Relaxed crystal structures

LaNi7Pt24 (Pm-3m), relaxed in r2SCAN:
{"group": "Pm-3m", "cell": {"a": 7.825}, "sites": [["La", "1a", 0, 0, 0], ["Ni", "1b", 0.5, 0.5, 0.5], ["Ni", "3c", 0, 0.5, 0.5], ["Ni", "3d", 0.5, 0, 0], ["Pt", "12i", 0, 0.261, 0.261], ["Pt", "12j", 0.5, 0.253, 0.253]]}

Ni7Pt24Pb (Pm-3m), relaxed in r2SCAN:
{"group": "Pm-3m", "cell": {"a": 7.784}, "sites": [["Pb", "1a", 0, 0, 0], ["Ni", "1b", 0.5, 0.5, 0.5], ["Ni", "3c", 0, 0.5, 0.5], ["Ni", "3d", 0.5, 0, 0], ["Pt", "12i", 0, 0.2576, 0.2576], ["Pt", "12j", 0.5, 0.2523, 0.2523]]}

Ni7Pt24Bi (Pm-3m), relaxed in r2SCAN:
{"group": "Pm-3m", "cell": {"a": 7.794}, "sites": [["Bi", "1a", 0, 0, 0], ["Ni", "1b", 0.5, 0.5, 0.5], ["Ni", "3c", 0, 0.5, 0.5], ["Ni", "3d", 0.5, 0, 0], ["Pt", "12i", 0, 0.2583, 0.2583], ["Pt", "12j", 0.5, 0.2524, 0.2524]]}

Ni6Pt24PbBi (P4/mmm), relaxed in r2SCAN:
{"group": "P4/mmm", "cell": {"a": 7.91, "c": 7.768}, "sites": [["Bi", "1a", 0, 0, 0], ["Pb", "1b", 0, 0, 0.5], ["Ni", "1c", 0.5, 0.5, 0], ["Ni", "1d", 0.5, 0.5, 0.5], ["Ni", "2e", 0, 0.5, 0.5], ["Ni", "2f", 0, 0.5, 0], ["Pt", "4j", 0.2574, 0.2574, 0], ["Pt", "4k", 0.2576, 0.2576, 0.5], ["Pt", "8s", 0.2708, 0, 0.2509], ["Pt", "8t", 0.2567, 0.5, 0.2497]]}

Ni6Pt24TlPb (P4/mmm), relaxed in r2SCAN:
{"group": "P4/mmm", "cell": {"a": 7.876, "c": 7.771}, "sites": [["Tl", "1a", 0, 0, 0], ["Pb", "1b", 0, 0, 0.5], ["Ni", "1c", 0.5, 0.5, 0], ["Ni", "1d", 0.5, 0.5, 0.5], ["Ni", "2e", 0, 0.5, 0.5], ["Ni", "2f", 0, 0.5, 0], ["Pt", "4j", 0.2568, 0.2568, 0], ["Pt", "4k", 0.2572, 0.2572, 0.5], ["Pt", "8s", 0.268, 0, 0.2495], ["Pt", "8t", 0.2558, 0.5, 0.2497]]}

YNi6Pt24Pb (P4/mmm), relaxed in r2SCAN:
{"group": "P4/mmm", "cell": {"a": 7.904, "c": 7.754}, "sites": [["Y", "1a", 0, 0, 0], ["Pb", "1b", 0, 0, 0.5], ["Ni", "1c", 0.5, 0.5, 0], ["Ni", "1d", 0.5, 0.5, 0.5], ["Ni", "2e", 0, 0.5, 0.5], ["Ni", "2f", 0, 0.5, 0], ["Pt", "4j", 0.2559, 0.2559, 0], ["Pt", "4k", 0.2568, 0.2568, 0.5], ["Pt", "8s", 0.2702, 0, 0.2497], ["Pt", "8t", 0.2566, 0.5, 0.2491]]}

ErNi6Pt24Pb (P4/mmm), relaxed in r2SCAN:
{"group": "P4/mmm", "cell": {"a": 7.887, "c": 7.761}, "sites": [["Er", "1a", 0, 0, 0], ["Pb", "1b", 0, 0, 0.5], ["Ni", "1c", 0.5, 0.5, 0], ["Ni", "1d", 0.5, 0.5, 0.5], ["Ni", "2e", 0, 0.5, 0.5], ["Ni", "2f", 0, 0.5, 0], ["Pt", "4j", 0.2551, 0.2551, 0], ["Pt", "4k", 0.257, 0.257, 0.5], ["Pt", "8s", 0.2683, 0, 0.2489], ["Pt", "8t", 0.256, 0.5, 0.2488]]}

HoNi6Pt24Pb (P4/mmm), relaxed in r2SCAN:
{"group": "P4/mmm", "cell": {"a": 7.876, "c": 7.755}, "sites": [["Ho", "1a", 0, 0, 0], ["Pb", "1b", 0, 0, 0.5], ["Ni", "1c", 0.5, 0.5, 0], ["Ni", "1d", 0.5, 0.5, 0.5], ["Ni", "2e", 0, 0.5, 0.5], ["Ni", "2f", 0, 0.5, 0], ["Pt", "4j", 0.2543, 0.2543, 0], ["Pt", "4k", 0.259, 0.259, 0.5], ["Pt", "8s", 0.268, 0, 0.2495], ["Pt", "8t", 0.2558, 0.5, 0.247]]}

HoNi6Pt24Pb (Pm), relaxed in r2SCAN:
{"group": "Pm", "cell": {"a": 7.845, "b": 7.839, "c": 7.857, "beta": 90.03}, "sites": [["Ho", "1a", 0, 0, 0], ["Ni", "2c", 0.0138, 0.2476, 0.274], ["Ni", "2c", 0.5004, 0.2499, 0.7471], ["Ni", "2c", 0.5005, 0.2491, 0.2505], ["Pt", "1a", 0.2495, 0, 0.2516], ["Pt", "1a", 0.2627, 0, 0.7487], ["Pt", "1a", 0.4994, 0, 0.4975], ["Pt", "1a", 0.5013, 0, 0.0013], ["Pt", "1a", 0.7431, 0, 0.7456], ["Pt", "1a", 0.7442, 0, 0.249], ["Pt", "1a", 0.9976, 0, 0.4936], ["Pt", "1b", 0.2553, 0.5, 0.2501], ["Pt", "1b", 0.2598, 0.5, 0.7455], ["Pt", "1b", 0.4996, 0.5, 0.495], ["Pt", "1b", 0.5003, 0.5, 0.999], ["Pt", "1b", 0.7353, 0.5, 0.7428], ["Pt", "1b", 0.7437, 0.5, 0.2484], ["Pt", "1b", 0.9978, 0.5, 0.4893], ["Pt", "2c", 0.2553, 0.2492, 0.4967], ["Pt", "2c", 0.264, 0.2476, 0.0056], ["Pt", "2c", 0.7417, 0.2484, 0.001], ["Pt", "2c", 0.7423, 0.2492, 0.4932], ["Pt", "2c", 1, 0.2503, 0.7435], ["Pb", "1b", 0, 0.5, 0.0035]]}

HoNi6Pt24Pb (Pm-3m), relaxed in r2SCAN:
{"group": "Pm-3m", "cell": {"a": 7.846}, "sites": [["Ho", "1a", 0, 0, 0], ["Pb", "1b", 0.5, 0.5, 0.5], ["Ni", "3c", 0, 0.5, 0.5], ["Ni", "3d", 0.5, 0, 0], ["Pt", "12i", 0, 0.2542, 0.2542], ["Pt", "12j", 0.5, 0.2438, 0.2438]]}
